Relaxed surfaces of BaCa5SrBi2SiO6 (Cmcm)

Miller indices refer to the conventional cell with roughly a = 7.0 Å, b = 27.9 Å, c = 7.0 Å. A slab's termination, or an adsorbate's site, needn't be the most stable one. Unless it was free, the lattice is the bulk crystal's, which may come from another functional.

A (010) slab (2 Ba, 4 Bi, 10 Ca, 12 O, 2 Si and 2 Sr atoms), relaxed in r2SCAN:
32
Lattice="6.9738 0 0 0 6.9752 0 0 0 26.9506" pbc="T T F"
Ba 1.743 0 7.848
Sr 5.23 3.488 8.187
Bi 5.23 0 8.605
Bi 1.743 3.488 8.606
O 5.23 3.488 10.549
Ca 3.546 1.804 10.942
Ca 6.914 1.804 10.942
Ca 3.546 5.172 10.942
Ca 6.914 5.172 10.942
O 1.743 0 11.352
O 5.23 1.311 12.509
O 0.432 3.488 12.509
O 3.054 3.488 12.509
O 5.23 5.664 12.509
Ca 5.23 3.488 13.282
Si 5.23 0 13.475
Si 1.743 3.488 13.475
Ca 1.743 0 13.669
O 3.919 0 14.442
O 6.541 0 14.442
O 1.743 2.176 14.442
O 1.743 4.799 14.442
O 5.23 3.488 15.598
Ca 0.06 1.684 16.009
Ca 3.427 1.684 16.009
Ca 0.06 5.291 16.009
Ca 3.427 5.291 16.009
O 1.743 0 16.402
Bi 5.23 0 18.344
Bi 1.743 3.488 18.345
Sr 1.743 0 18.763
Ba 5.23 3.488 19.103

A (111) slab (6 Ba, 12 Bi, 30 Ca, 36 O, 6 Si and 6 Sr atoms), relaxed in r2SCAN:
96
Lattice="9.8635 0 0 2.4664 14.1335 0 0 0 30.432" pbc="T T F"
Ca 10.991 7.306 8.062
Ca 4.248 9.954 8.393
O 10.697 9.371 8.521
Ca 8.454 9.909 8.521
O 6.269 10.648 8.464
Ba 11.058 13.21 9.002
O 2.653 6.285 9.215
Sr 6.249 12.938 9.225
O 9.656 6.177 9.309
O 4.574 8.161 9.532
Bi 3.699 2.173 9.617
Bi 8.656 2.306 9.63
O 7.773 8.119 9.562
Ca 1.279 4.48 9.953
Ca 6.14 4.372 10.072
Si 3.665 7.014 10.26
Si 8.648 6.969 10.312
Ca 6.209 9.292 10.72
Ca 11.068 9.454 10.834
O 4.589 5.891 11.01
O 7.678 5.883 11.05
Bi 3.662 11.75 11.002
Bi 8.691 11.844 11.151
O 2.785 7.801 11.408
O 9.53 7.76 11.458
Ba 1.229 1.148 11.864
Sr 6.176 1.333 11.898
O 6.156 3.752 12.333
Ca 3.781 4.091 12.345
Ca 8.541 4.123 12.342
O 1.256 4.506 12.425
Ca 6.14 6.365 12.693
Ca 1.252 6.781 12.802
O 6.163 8.663 13.022
Ca 3.591 9.088 13.162
Ca 8.745 9.058 13.197
O 11.098 9.512 13.259
Sr 11.096 11.91 13.698
Ba 6.162 12.145 13.711
O 4.612 5.403 14.136
O 7.704 5.429 14.131
Bi 8.614 1.407 14.486
Bi 3.718 1.47 14.497
O 2.789 7.333 14.456
O 9.591 7.296 14.479
Ca 6.173 3.748 14.696
Ca 1.218 3.689 14.903
Si 3.694 6.208 15.213
Si 8.634 6.205 15.219
Ca 11.11 8.723 15.529
Ca 6.155 8.665 15.736
Bi 8.61 10.943 15.935
Bi 3.714 11.006 15.946
O 2.736 5.117 15.953
O 9.539 5.08 15.976
O 4.624 6.984 16.301
O 7.716 7.01 16.296
Ba 6.166 0.268 16.721
Sr 1.232 0.503 16.734
O 1.23 2.901 17.173
Ca 3.583 3.354 17.235
Ca 8.737 3.325 17.27
O 6.165 3.75 17.41
Ca 1.212 5.631 17.63
Ca 6.188 6.048 17.739
O 11.072 7.907 18.007
Ca 3.787 8.29 18.09
Ca 8.546 8.322 18.087
O 6.172 8.66 18.099
Sr 6.151 11.08 18.534
Ba 11.099 11.265 18.568
O 9.543 4.612 19.024
O 2.798 4.653 18.974
Bi 3.637 0.569 19.281
Bi 8.666 0.663 19.43
O 4.649 6.53 19.382
O 7.738 6.522 19.422
Ca 1.26 2.959 19.598
Ca 6.119 3.121 19.712
Si 3.679 5.443 20.12
Si 8.663 5.399 20.172
Ca 6.187 8.041 20.36
Ca 11.048 7.933 20.479
Bi 3.671 10.107 20.802
Bi 8.628 10.24 20.815
O 4.555 4.294 20.87
O 7.754 4.252 20.9
O 2.672 6.235 21.123
O 9.674 6.128 21.217
Sr 8.545 13.609 21.207
Ba 3.736 13.336 21.43
Ca 3.874 2.504 21.911
O 1.631 3.042 21.911
O 6.059 1.765 21.968
Ca 8.079 2.459 22.039
Ca 1.337 5.107 22.37

A (110) slab (4 Ba, 8 Bi, 20 Ca, 24 O, 4 Si and 4 Sr atoms), relaxed in r2SCAN with the first 25 atoms held:
64
Lattice="6.9738 0 0 0 14.3471 0 0 0 29.332" pbc="T T F"
Si 5.23 8.445 12.428
Ca 1.743 8.622 12.472
O 3.919 9.383 12.663
O 6.541 9.383 12.663
O 1.743 11.297 13.143
O 5.23 7.19 13.466
Ca 3.555 5.544 13.573
Ca 6.906 5.544 13.573
Bi 5.23 13.16 13.609
Sr 1.743 13.671 13.738
Sr 5.23 2.371 14.501
Bi 1.743 2.883 14.629
Ca 0.068 10.499 14.666
Ca 3.419 10.499 14.666
O 1.743 8.853 14.772
O 5.23 4.745 15.096
O 0.433 6.66 15.576
O 3.054 6.66 15.576
Ca 5.23 7.42 15.766
Si 1.743 7.598 15.811
O 5.23 9.657 16.327
Ca 3.555 4.731 16.816
Ca 6.906 4.731 16.816
Bi 1.743 12.251 16.977
Ba 5.23 13.006 17.166
O 2.756 9.615 8.018
O 5.021 6.803 8.496
Ca 4.937 8.925 8.545
Ca 3.015 11.721 8.562
O 0.079 9.542 8.81
Si 1.623 9.135 9.094
O 1.745 7.561 9.491
Ca 6.698 6.559 9.772
O 4.799 11.694 9.818
Ca 3.579 6.405 10.03
Bi 1.649 14.024 10.192
Ba 5.184 0.02 10.26
O 1.965 10.052 10.438
Ca 6.842 11.008 10.801
O 5.178 7.905 10.898
Ba 1.714 2.965 11.133
Bi 5.226 3.714 11.205
Ca 3.368 11.349 11.602
O 1.783 6.295 12.383
O 1.695 8.217 17.34
Ba 1.698 1.265 17.736
O 5.284 6.064 17.79
Ca 6.937 9.639 18.006
Bi 5.168 2.113 18.205
Ca 3.344 9.564 18.432
O 1.653 4.784 18.852
Ca 1.669 7.054 19.238
Si 5.139 6.61 19.33
O 3.817 7.536 19.442
O 6.456 7.537 19.684
O 1.428 9.641 19.891
Ca 3.329 3.901 20.169
Ca 6.925 3.923 20.151
O 5.105 5.301 20.326
Sr 1.678 12.075 20.346
Bi 5.137 11.582 20.484
Sr 5.174 0.456 21.228
Ca 6.773 9.107 21.189
Bi 1.657 1.412 21.432

A (001) slab (4 Ba, 8 Bi, 20 Ca, 24 O, 4 Si and 4 Sr atoms), relaxed in r2SCAN with the first 26 atoms held:
64
Lattice="6.9752 0 0 -3.4876 13.9168 0 0 0 29.7477" pbc="T T F"
Sr 3.488 1.571 13.198
Bi 0 2.161 13.198
O 3.488 4.018 13.198
O -1.312 5.993 13.198
O 1.312 5.993 13.198
Ca 3.488 6.776 13.198
Si 0 6.958 13.198
O 3.488 9.081 13.198
Bi 0 11.819 13.198
Ba 3.488 12.534 13.198
O 0 7.925 14.509
Ca 1.816 4.422 14.874
Ca 5.159 4.422 14.874
Ca -1.672 9.494 15.009
Ca 1.672 9.494 15.009
O 3.488 5.992 15.374
Ba 0 1.383 16.685
Bi 3.488 2.098 16.685
O 0 4.835 16.685
Si 3.488 6.959 16.685
Ca 0 7.141 16.685
O 2.175 7.924 16.685
O 4.8 7.924 16.685
O 0 9.899 16.685
Bi 3.488 11.756 16.685
Sr 0 12.346 16.685
Ca -1.648 9.533 8.152
Ca 1.922 4.511 8.3
O 3.113 6.268 8.272
Ca 1.688 9.519 8.266
Bi 3.43 2.036 9.597
O 4.82 7.911 9.624
O -0.031 9.964 9.563
Bi 3.482 11.782 9.57
Ba -0.071 1.432 9.739
Si 3.434 7.007 9.657
Ca 0.029 7.034 9.804
O 0.375 4.856 9.909
O 2.178 8.057 9.908
Sr -0.034 12.468 9.909
O 3.533 5.988 10.934
Ca -1.748 9.454 11.441
Ca 5.15 4.412 11.493
Ca 1.85 4.381 11.61
Ca 1.684 9.515 11.563
O -0.035 7.944 11.883
O 3.555 6.074 18.067
Ca 5.27 4.43 18.253
Ca -1.636 9.541 18.323
Ca 1.63 9.378 18.473
O -0.171 7.895 18.967
Ca 2.004 4.669 19.164
O -0.153 5.263 19.578
O 3.546 9.41 19.658
Sr 3.649 1.598 20.101
Bi 0.058 12.035 20.108
O 3.972 4.023 20.182
Si 0.068 6.797 20.168
Bi 0.168 1.713 20.299
Ca 3.773 7.32 20.32
O 1.646 6.782 20.55
Ba 3.537 11.865 20.457
O -1.13 6.825 21.282
Ca 5.708 4.487 21.391

A (110) slab (4 Ba, 8 Bi, 20 Ca, 24 O, 4 Si and 4 Sr atoms), relaxed in r2SCAN with the first 26 atoms held:
64
Lattice="6.9738 0 0 0 14.3471 0 0 0 29.6736" pbc="T T F"
Sr 5.23 0.676 12.19
Bi 1.743 1.187 12.318
Ca 0.068 8.803 12.355
Ca 3.419 8.803 12.355
O 1.743 7.157 12.461
O 5.23 3.05 12.785
O 0.433 4.964 13.265
O 3.054 4.964 13.265
Ca 5.23 5.725 13.455
Si 1.743 5.903 13.5
O 5.23 7.961 14.016
Ca 3.555 3.036 14.505
Ca 6.906 3.036 14.505
Bi 1.743 10.555 14.666
Ba 5.23 11.31 14.855
O 1.743 6.519 15.008
O 5.23 4.437 15.375
Ba 1.743 13.993 15.528
Bi 5.23 0.401 15.717
Ca 0.068 7.92 15.878
Ca 3.419 7.92 15.878
O 1.743 2.995 16.367
Si 5.23 5.053 16.883
Ca 1.743 5.231 16.927
O 3.919 5.992 17.118
O 6.541 5.992 17.118
Bi 1.743 11.774 7.655
Ba 5.23 12.941 7.885
O 5.23 7.795 8.561
Ba 1.743 2.121 8.667
Bi 5.23 1.81 8.964
Ca 3.491 9.372 9.151
Ca 6.97 9.372 9.151
Si 5.23 6.958 9.973
O 1.743 4.377 10.066
Ca 1.743 6.583 10.316
O 5.23 5.381 10.422
O 3.832 7.531 10.626
O 6.629 7.531 10.626
O 1.743 9.471 10.68
Sr 1.743 11.977 11.105
Ca 3.625 3.832 11.159
Ca 6.836 3.832 11.159
Bi 5.23 11.377 11.209
O 1.743 7.918 17.692
O 5.23 3.72 17.813
Ca 3.499 2.199 17.851
Ca 6.962 2.199 17.851
Sr 1.743 10.339 18.048
Bi 5.23 9.889 18.173
Sr 5.23 13.374 18.956
Ca 0.019 7.099 19.2
Ca 3.468 7.099 19.2
Bi 1.743 13.916 19.302
O 0.396 3.45 19.635
O 3.091 3.45 19.635
O 5.23 1.409 19.914
Ca 5.23 4.197 20.017
O 5.23 6.273 20.038
O 1.743 5.676 20.053
Si 1.743 4.073 20.346
Ca 0.088 1.684 21.125
Ca 3.398 1.684 21.125
O 1.743 3.226 21.756

A (041) slab (6 Ba, 12 Bi, 30 Ca, 36 O, 6 Si and 6 Sr atoms), relaxed in r2SCAN:
96
Lattice="6.9752 0 0 -3.4876 19.7031 0 0 0 31.3352" pbc="T T F"
Sr 0 7.339 8.376
Bi 3.488 6.885 8.498
O 3.488 2.87 8.743
Ca 1.743 4.026 9.006
Ca 5.232 4.026 9.006
O 3.488 19.188 9.038
O 0 2.445 9.066
Si 0 0.962 9.746
O 0 5.528 9.895
Ca 3.488 1.297 10.123
Ba 3.488 9.854 10.233
Bi 0 15.287 10.261
Ca -1.755 18.195 10.279
Ca 1.755 18.195 10.279
O 1.33 0.895 10.702
O 5.645 0.895 10.702
Bi 0 9.408 10.922
Ba 3.488 14.57 10.855
O 2.156 4.168 11.411
O 4.819 4.168 11.411
Ca 1.68 6.437 11.402
Ca 5.295 6.437 11.402
O 0 18.908 11.531
Ca 0 3.527 11.857
Si 3.488 3.646 12.194
O 3.488 2.028 12.277
Sr 0 12.379 12.831
Ca 1.787 0.634 12.857
Ca 5.188 0.634 12.857
O 0 5.622 12.906
O 3.488 7.604 12.93
Bi 3.488 17.521 12.941
Bi 3.488 11.969 13.236
Sr 0 17.047 13.252
O 0 2.126 13.741
O 3.488 4.114 13.754
Ca 1.676 9.17 13.761
Ca 5.299 9.17 13.761
Si 0 6.087 14.469
O 0 7.718 14.497
O 0 10.69 14.637
Ca 3.488 6.149 14.705
Ca 1.841 3.256 15.225
Ca 5.134 3.256 15.225
O 1.31 5.527 15.268
O 5.665 5.527 15.268
Ba 3.488 14.936 15.257
Bi 3.488 0.239 15.636
Bi 0 14.527 15.699
O 2.178 9.239 16.067
O 4.798 9.239 16.067
Ca -1.647 11.51 16.111
Ca 1.647 11.51 16.111
Ba 3.488 19.534 16.078
Ca 0 8.617 16.63
O 3.488 4.077 16.698
O 3.488 7.049 16.839
Si 3.488 8.679 16.866
Ca 1.811 5.596 17.574
Ca 5.164 5.596 17.574
O 0 10.652 17.582
O 3.488 12.64 17.595
Bi 0 2.798 18.099
Sr 0 17.422 18.083
O 0 7.163 18.406
O 3.488 9.145 18.429
Bi 3.488 16.949 18.394
Sr 3.488 2.387 18.504
Ca -1.701 14.132 18.478
Ca 1.701 14.132 18.478
Si 0 11.121 19.142
O 0 12.739 19.058
Ca 3.488 11.239 19.478
O 0 15.562 19.804
Ca 1.808 8.33 19.933
Ca 5.168 8.33 19.933
O -1.331 10.598 19.924
O 1.331 10.598 19.924
Bi 3.488 5.359 20.414
Ba 0 0.196 20.48
O -2.157 13.871 20.633
O 2.157 13.871 20.633
Ba 0 4.912 21.102
Ca -1.755 16.274 21.056
Ca 1.755 16.274 21.056
Bi 0 19.183 21.074
Ca 0 13.469 21.212
O 3.488 9.239 21.44
Si 3.488 13.804 21.589
Ca -1.744 10.74 22.329
Ca 1.744 10.74 22.329
O 3.488 12.321 22.269
O 3.488 15.282 22.297
O 0 11.896 22.592
Bi 0 7.881 22.837
Sr 3.488 7.427 22.959

A (111) slab (6 Ba, 12 Bi, 30 Ca, 36 O, 6 Si and 6 Sr atoms), relaxed in r2SCAN with the first 38 atoms held:
96
Lattice="9.8635 0 0 2.4664 14.1335 0 0 0 30.0298" pbc="T T F"
O 6.164 3.741 12.275
Ca 3.797 4.14 12.343
Ca 8.532 4.139 12.348
O 1.233 4.546 12.418
Ca 6.164 6.457 12.756
Ca 1.233 6.816 12.82
O 6.164 8.727 13.158
Ca 3.6 9.133 13.233
Ca 8.729 9.134 13.227
O 11.096 9.532 13.301
Sr 11.096 11.942 13.728
Ba 6.164 12.126 13.761
O 4.626 5.418 14.134
O 7.703 5.416 14.134
Bi 8.63 1.42 14.368
Bi 3.698 1.483 14.379
O 2.771 7.32 14.472
O 9.558 7.319 14.471
Ca 6.167 3.727 14.676
Ca 1.229 3.692 14.871
Si 3.698 6.206 15.216
Si 8.63 6.207 15.216
Ca 11.099 8.721 15.561
Ca 6.161 8.686 15.756
O 2.77 5.094 15.961
O 9.557 5.093 15.96
Bi 8.63 10.93 16.053
Bi 3.698 10.992 16.064
O 4.625 6.997 16.298
O 7.702 6.995 16.298
Ba 6.163 0.286 16.671
Sr 1.232 0.471 16.704
O 1.232 2.881 17.131
Ca 3.599 3.279 17.205
Ca 8.728 3.28 17.199
O 6.163 3.686 17.274
Ca 1.232 5.596 17.612
Ca 6.163 5.956 17.676
Ca 6.146 8.301 7.818
Ca 11.05 7.254 7.977
Ca 3.296 9.896 8.5
O 6.461 10.343 8.474
Ca 8.778 9.976 8.612
O 11.029 9.331 8.699
Ba 11.076 13.391 8.923
Sr 6.206 12.757 9.026
O 2.671 6.283 9.249
O 9.701 6.214 9.324
O 7.752 8.068 9.405
O 4.578 8.178 9.432
Bi 3.709 2.122 9.537
Bi 8.675 2.413 9.565
Ca 1.289 4.5 9.969
Ca 6.143 4.369 10.098
Si 3.681 7.038 10.263
Si 8.65 6.983 10.285
Ca 6.174 9.475 10.73
O 7.664 5.936 11.039
O 4.65 5.962 11.007
Ca 11.07 9.49 11.021
Bi 3.673 11.784 11.02
Bi 8.691 11.894 11.123
O 2.843 7.868 11.407
O 9.456 7.863 11.418
Ba 1.25 1.155 11.852
Sr 6.158 1.324 11.891
O 11.094 7.915 17.696
Ca 8.637 8.181 18.13
Ca 3.682 8.163 18.151
O 6.169 8.643 18.153
Sr 6.139 11.025 18.592
Ba 11.128 11.104 18.679
O 2.802 4.572 18.919
O 9.542 4.562 18.964
Bi 3.716 0.469 19.11
Bi 8.622 0.58 19.275
O 4.648 6.418 19.335
O 7.704 6.428 19.325
Ca 1.265 2.969 19.645
Ca 6.083 2.976 19.651
Si 3.663 5.337 20.105
Si 8.631 5.313 20.118
Ca 6.17 7.821 20.318
O 7.676 4.13 20.725
O 4.549 4.148 20.775
Bi 3.718 10.119 20.991
Bi 8.623 10.144 20.996
O 2.724 6.108 21.132
O 9.5 6.035 21.241
Sr 8.563 13.623 21.161
Ca 11.031 7.495 21.46
Ba 3.767 13.818 21.474
O 1.663 2.047 21.731
O 6.088 1.714 21.933
Ca 3.865 2.468 21.956
Ca 8.104 2.495 22.009

A (021) slab (4 Ba, 8 Bi, 20 Ca, 24 O, 4 Si and 4 Sr atoms), relaxed in r2SCAN with the first 28 atoms held:
64
Lattice="6.9752 0 0 -3.4876 15.5663 0 0 0 28.3625" pbc="T T F"
O 3.488 3.988 11.884
Sr 0 14.627 11.919
Ca 1.816 2.361 12.139
Ca 5.159 2.361 12.139
O 2.175 6.303 12.19
O 4.8 6.303 12.19
Ca 0 5.603 12.541
Si 3.488 5.441 12.622
Ca -1.672 8.458 12.985
Ca 1.672 8.458 12.985
Ba 3.488 11.987 13.242
O 0 3.542 13.574
Bi 0 11.348 13.562
O 0 7.279 14.135
O 3.488 5.163 14.228
Bi 3.488 1.094 14.8
O 3.488 8.9 14.789
Ba 0 0.455 15.12
Ca 1.816 3.984 15.378
Ca 5.159 3.984 15.378
Si 0 7.001 15.74
Ca 3.488 6.839 15.822
O -1.312 6.139 16.173
O 1.312 6.139 16.173
Ca -1.672 10.081 16.223
Ca 1.672 10.081 16.223
Sr 0 13.381 16.444
O 0 8.454 16.479
O 0 2.387 8.212
Bi 0 13.718 8.518
Ba 3.488 12.785 8.699
Ca 1.732 1 9.194
Ca 5.244 1 9.194
O 3.488 5.921 9.237
Si 0 3.584 9.348
O 0 5.233 9.292
Ca 3.488 3.875 9.666
Ca 1.71 6.848 9.899
Ca 5.265 6.848 9.899
O 1.365 3.176 10.166
O 5.61 3.176 10.166
Sr 0 10.375 10.33
Bi 3.488 9.774 10.415
O 3.488 1.329 10.651
O 0 8.043 11.206
Bi 3.488 15.147 11.582
Bi 3.488 12.861 16.781
O 3.488 4.399 17.157
O 0 11.113 17.712
Bi 0 2.668 17.948
Sr 3.488 2.067 18.033
O 2.123 9.266 18.197
O 4.852 9.266 18.197
Ca 1.778 5.594 18.463
Ca 5.198 5.594 18.463
Ca 0 8.567 18.697
Si 3.488 8.858 19.015
O 0 6.521 19.126
O 3.488 7.209 19.071
Ca -1.756 11.442 19.169
Ca 1.756 11.442 19.169
Ba 3.488 15.223 19.663
Bi 0 14.29 19.845
O 3.488 10.055 20.15

A (221) slab (8 Ba, 16 Bi, 40 Ca, 48 O, 8 Si and 8 Sr atoms), relaxed in r2SCAN:
128
Lattice="14.3471 0 0 -1.6956 15.5021 0 0 0 28.0204" pbc="T T F"
Ba 13.231 7.478 8.337
Bi 11.542 15.37 8.329
Ca 10.264 1.295 8.498
O 8.139 2.359 8.696
Ca 9.515 10.102 8.676
Ca 6.922 12.526 8.737
O 7.392 14.831 8.735
O 5.877 3.91 8.829
O 4.862 12.049 8.807
O 6.623 7.413 9.008
Si 7.404 3.669 9.127
Bi 2.16 7.722 9.056
Ca 3.65 13.777 9.089
Ca 4.938 6.063 9.21
Sr 0.414 15.498 9.249
Bi 11.981 4.488 9.5
O 9.549 12.018 9.486
O 4.512 0.39 9.592
O 7.631 9.872 9.721
Sr 11.973 12.458 9.993
O 8.124 4.664 10.11
Ca 9.024 14.18 10.12
Ca 7.823 0.508 10.15
Ca 4.692 2.454 10.228
Si 6.863 8.489 10.18
Ca 4.035 10.54 10.177
Ca 9.552 6.492 10.306
Ba 0.994 4.8 10.525
Bi 1.132 12.602 10.665
O 9.883 1.105 11.012
O 5.489 8.894 10.982
Bi 11.513 9.099 10.978
O 7.238 12.814 10.952
O 4.945 14.254 11.003
O 7.826 7.72 11.277
Ba 12.86 1.468 11.371
O 4.774 5.449 11.468
Ca 8.661 11.143 11.526
O 6.341 1.743 11.617
Ca 9.665 3.435 11.618
Si 5.895 13.174 11.796
Sr 0.753 9.435 11.892
Ca 3.097 15.235 11.913
Ca 6.969 5.625 11.983
Ca 3.814 7.567 11.958
Bi 2.069 1.841 12.093
O 5.02 11.833 12.055
O 9.597 5.78 12.449
O 3.068 9.685 12.566
O 7.703 3.659 12.914
Sr 11.98 5.968 12.913
Bi 10.576 13.673 12.949
Si 6.782 2.33 13.095
Ca 5.727 9.93 13.111
Ca 9.65 0.23 13.203
Ca 8.866 7.959 13.207
O 6.431 13.863 13.176
Ca 3.081 11.875 13.271
Ca 3.845 4.376 13.403
Bi 1.109 6.359 13.646
Ba -0.368 14.088 13.558
O 7.981 10.146 13.742
O 7.664 1.252 13.94
O 5.417 2.694 13.915
O 7.234 6.534 14.105
O 4.987 7.976 14.08
O 2.975 14.584 14.278
Bi 11.542 2.868 14.374
Ba 11.324 10.642 14.463
Ca 8.807 4.852 14.617
Ca 7.875 12.855 14.749
Ca 3.786 1.268 14.814
Ca 3.002 8.998 14.817
O 4.525 10.867 14.845
Si 5.869 6.898 14.926
Ca 5.229 14.8 14.91
Sr 0.672 3.26 15.108
O 4.948 5.568 15.107
Bi 0.38 11.057 15.071
O 7.888 15.045 15.454
O 3.054 3.448 15.572
Bi 10.583 7.387 15.927
Ca 5.682 3.602 16.037
O 5.936 12.897 15.966
Ca 8.837 1.661 16.062
Ca 7.859 9.494 16.108
Sr 10.203 15.295 16.129
Si 5.061 11.556 16.225
Ca 2.986 5.792 16.403
O 6.31 7.485 16.403
Ca 2.295 13.587 16.495
O 7.878 3.779 16.553
Ba -0.208 7.76 16.649
O 4.825 1.508 16.743
Bi 1.138 0.129 17.042
O 7.163 0.333 17.039
O 2.769 8.122 17.008
O 6.011 10.476 17.018
O 3.717 11.916 17.069
Bi 9.823 12.127 17.356
Ba 11.658 4.428 17.495
Ca 3.1 2.735 17.715
Si 5.789 0.739 17.841
Ca 7.959 6.773 17.792
Ca 6.92 14.19 17.843
O 4.527 4.563 17.911
Ca 4.829 8.719 17.87
Ca 1.932 10.55 17.9
Sr -1.017 12.271 18.027
O 3.325 14.858 18.299
O 8.139 8.838 18.428
Bi 0.67 4.739 18.52
O 1.407 12.712 18.534
Ca 7.714 3.165 18.811
Sr 10.541 9.231 18.772
Si 5.247 5.558 18.893
Ca 7.306 10.953 18.932
Bi 10.491 1.506 18.964
O 6.028 1.815 19.013
O 6.774 5.317 19.192
O 6.094 12.681 19.213
O 4.512 6.868 19.325
O 3.564 9.899 19.286
Ca 4.034 12.204 19.283
Ca 1.441 14.628 19.345
Ca 2.387 7.933 19.522
Ba 13.768 1.75 19.684
Bi -0.586 9.36 19.691

A (130) slab (4 Ba, 8 Bi, 20 Ca, 24 O, 4 Si and 4 Sr atoms), relaxed in r2SCAN with the first 30 atoms held:
64
Lattice="6.9738 0 0 0 17.4111 0 0 0 27.4215" pbc="T T F"
O 0.433 15.268 11.736
O 3.054 15.268 11.736
O 1.743 0.19 11.848
Ba 1.743 9.489 11.754
Ca 3.555 13.009 12.129
Ca 6.906 13.009 12.129
Bi 5.23 10.111 12.222
Ca 5.23 15.895 12.207
Si 1.743 16.042 12.317
Ca 0.068 1.748 12.389
Ca 3.419 1.748 12.389
Bi 5.23 4.611 12.45
Sr 1.743 5.032 12.767
O 5.23 13.962 13.475
O 5.23 0.327 13.593
O 1.743 12.248 13.829
O 1.743 16.024 13.946
Sr 5.23 7.543 14.655
Bi 1.743 7.964 14.971
Ca 3.555 10.827 15.032
Ca 6.906 10.827 15.032
Si 5.23 13.944 15.104
Bi 1.743 2.464 15.2
Ca 1.743 14.091 15.214
Ca 0.068 16.977 15.292
Ca 3.419 16.977 15.292
O 5.23 12.385 15.573
Ba 5.23 3.086 15.667
O 3.919 14.718 15.686
O 6.541 14.718 15.686
O 5.23 2.441 8.529
O 1.743 16.215 8.881
O 5.23 16.859 9.067
Sr 5.23 11.796 9.247
Si 5.23 1.053 9.422
Bi 1.743 12.159 9.38
Ca 3.498 15.162 9.387
Ca 6.963 15.162 9.387
Bi 1.743 6.46 9.542
Ca 1.743 0.718 9.69
Ca 3.5 3.605 9.751
Ca 6.961 3.605 9.751
Ba 5.23 7.263 10.062
O 3.869 1.314 10.306
O 6.592 1.314 10.306
O 5.23 13.787 10.473
O 1.743 3.028 11.137
O 5.23 9.547 16.284
O 1.743 16.199 16.948
O 0.382 11.261 17.116
O 3.105 11.261 17.116
Ba 1.743 5.312 17.359
Ca 0.013 8.969 17.67
Ca 3.474 8.969 17.67
Ca 5.23 11.857 17.731
Bi 5.23 6.115 17.88
Bi 5.23 0.416 18.042
Si 1.743 11.522 17.999
Ca 0.011 14.824 18.034
Ca 3.476 14.824 18.034
Sr 1.743 0.779 18.174
O 1.743 13.127 18.354
O 5.23 13.771 18.54
O 1.743 10.134 18.893

A (112) slab (8 Ba, 16 Bi, 40 Ca, 48 O, 8 Si and 8 Sr atoms), relaxed in r2SCAN with the first 50 atoms held:
128
Lattice="14.3471 0 0 -3.3912 15.2233 0 0 0 28.7635" pbc="T T F"
Si 6.749 2.302 12.057
Ca 5.231 9.953 12.077
O 3.268 13.313 12.334
O 7.906 10.549 12.385
O 5.494 3.225 12.533
Ca 1.34 14.644 12.457
Bi 11.465 3.353 12.598
Ca 3.036 6.971 12.578
Sr 10.28 11.078 12.657
Sr 0.676 4.145 13.007
Ca 7.92 8.253 13.086
Bi -0.509 11.871 13.066
O 5.462 11.998 13.131
Ca 9.616 0.579 13.207
O 7.688 1.911 13.33
O 3.05 4.674 13.279
Ca 5.725 5.27 13.587
Si 4.207 12.921 13.607
O 7.961 5.768 13.843
Ca 3.848 2.552 14.071
O 5.992 9.126 14.099
Bi 8.86 13.958 14.141
Ba 11.31 6.514 14.228
Ca 2.153 10.102 14.192
O 4.824 14.261 14.298
O 4.437 6.976 14.466
Ba -2.05 14.723 14.536
Bi 0.401 7.28 14.622
Ca 7.107 11.136 14.572
Ca 8.803 3.462 14.692
O 3.268 12.112 14.664
O 4.69 0.246 14.92
Ca 6.927 0.744 15.177
Si 5.053 8.316 15.157
O 4.964 4.104 15.433
O 9.602 1.34 15.484
Ca 3.036 5.435 15.557
O 3.799 9.24 15.632
Bi 9.769 9.367 15.698
Ca 1.34 12.985 15.677
Sr 11.976 1.869 15.757
Sr -1.02 10.16 16.106
Bi 1.187 2.662 16.165
O 7.157 2.789 16.231
Ca 6.225 14.267 16.186
Ca 7.92 6.593 16.306
O 5.992 7.925 16.43
O 1.354 10.688 16.379
Si 5.903 3.712 16.706
Ca 4.029 11.284 16.686
O 4.92 10.568 7.725
Ba 11.581 10.045 7.995
Ca 2.264 12.923 8.036
Bi 0.517 10.454 8.384
Ca 3.696 8.856 8.509
Ca 8.99 6.339 8.697
O 4.194 12.837 9.039
Ca 6.809 3.985 9.127
O 5.223 7.377 9.051
Si 4.958 11.374 9.101
O 9.641 4.375 9.234
O 4.948 3.182 9.34
Bi 10.029 12.552 9.526
Ca 4.505 1.135 9.684
O 1.47 14.122 9.679
Sr 12.161 5.051 9.832
O 6.357 11.516 9.935
Bi 1.029 5.719 9.976
O 7.266 5.983 10.026
Sr -0.922 13.208 10.008
O 4.064 10.433 10.13
Ca 9.665 2.216 10.242
Ca 7.93 9.984 10.186
Si 5.964 6.985 10.404
Ca 4.081 14.457 10.552
Bi 10.592 7.94 10.778
O 9.526 0.064 11
O 7.721 3.097 10.99
Ca 3.777 4.204 10.974
Ba 13.136 0.365 11.118
Ca 2.341 11.288 11.13
O 6.63 8.282 11.164
O 6.154 0.949 11.348
Ba -0.118 8.62 11.353
O 5.043 6.162 11.489
Bi 2.075 1.171 11.612
Ca 8.732 5.123 11.646
Ca 7.136 12.803 11.55
O 2.854 9.345 12.294
O 6.406 11.893 16.47
Ca 3.92 0.891 17.118
Bi 10.577 4.843 17.152
Ca 2.125 8.435 17.213
O 4.218 15.075 17.274
O 6.498 5.066 17.415
Ba 9.378 12.618 17.411
Ba -0.484 5.65 17.646
Ca 6.919 9.95 17.633
O 2.631 12.956 17.599
Ca 8.874 1.81 17.79
O 4.931 2.917 17.774
O 3.125 5.951 17.764
Bi -1.331 13.298 17.986
Ca 5.18 6.78 18.212
Si 3.296 14.253 18.36
Ca 2.987 3.798 18.521
O 5.196 10.805 18.634
Ca 1.331 11.253 18.577
O 5.386 0.031 18.738
Bi 11.622 0.296 18.787
Sr 10.182 8.03 18.755
O 2.904 9.722 18.828
Sr 0.491 0.963 18.932
Ca 8.147 4.879 19.08
O 7.79 7.116 19.085
Bi -0.769 8.685 19.238
O 7.703 2.832 19.424
O 3.01 1.639 19.53
Ca 5.842 2.03 19.637
O 5.066 8.401 19.725
Si 4.303 9.864 19.662
O 4.037 13.86 19.713
Ca 0.27 14.898 20.066
Ca 5.564 12.382 20.254
Bi 8.743 10.784 20.38
Ca 6.996 8.315 20.727
Ba -2.321 11.192 20.769
O 4.341 10.67 21.039
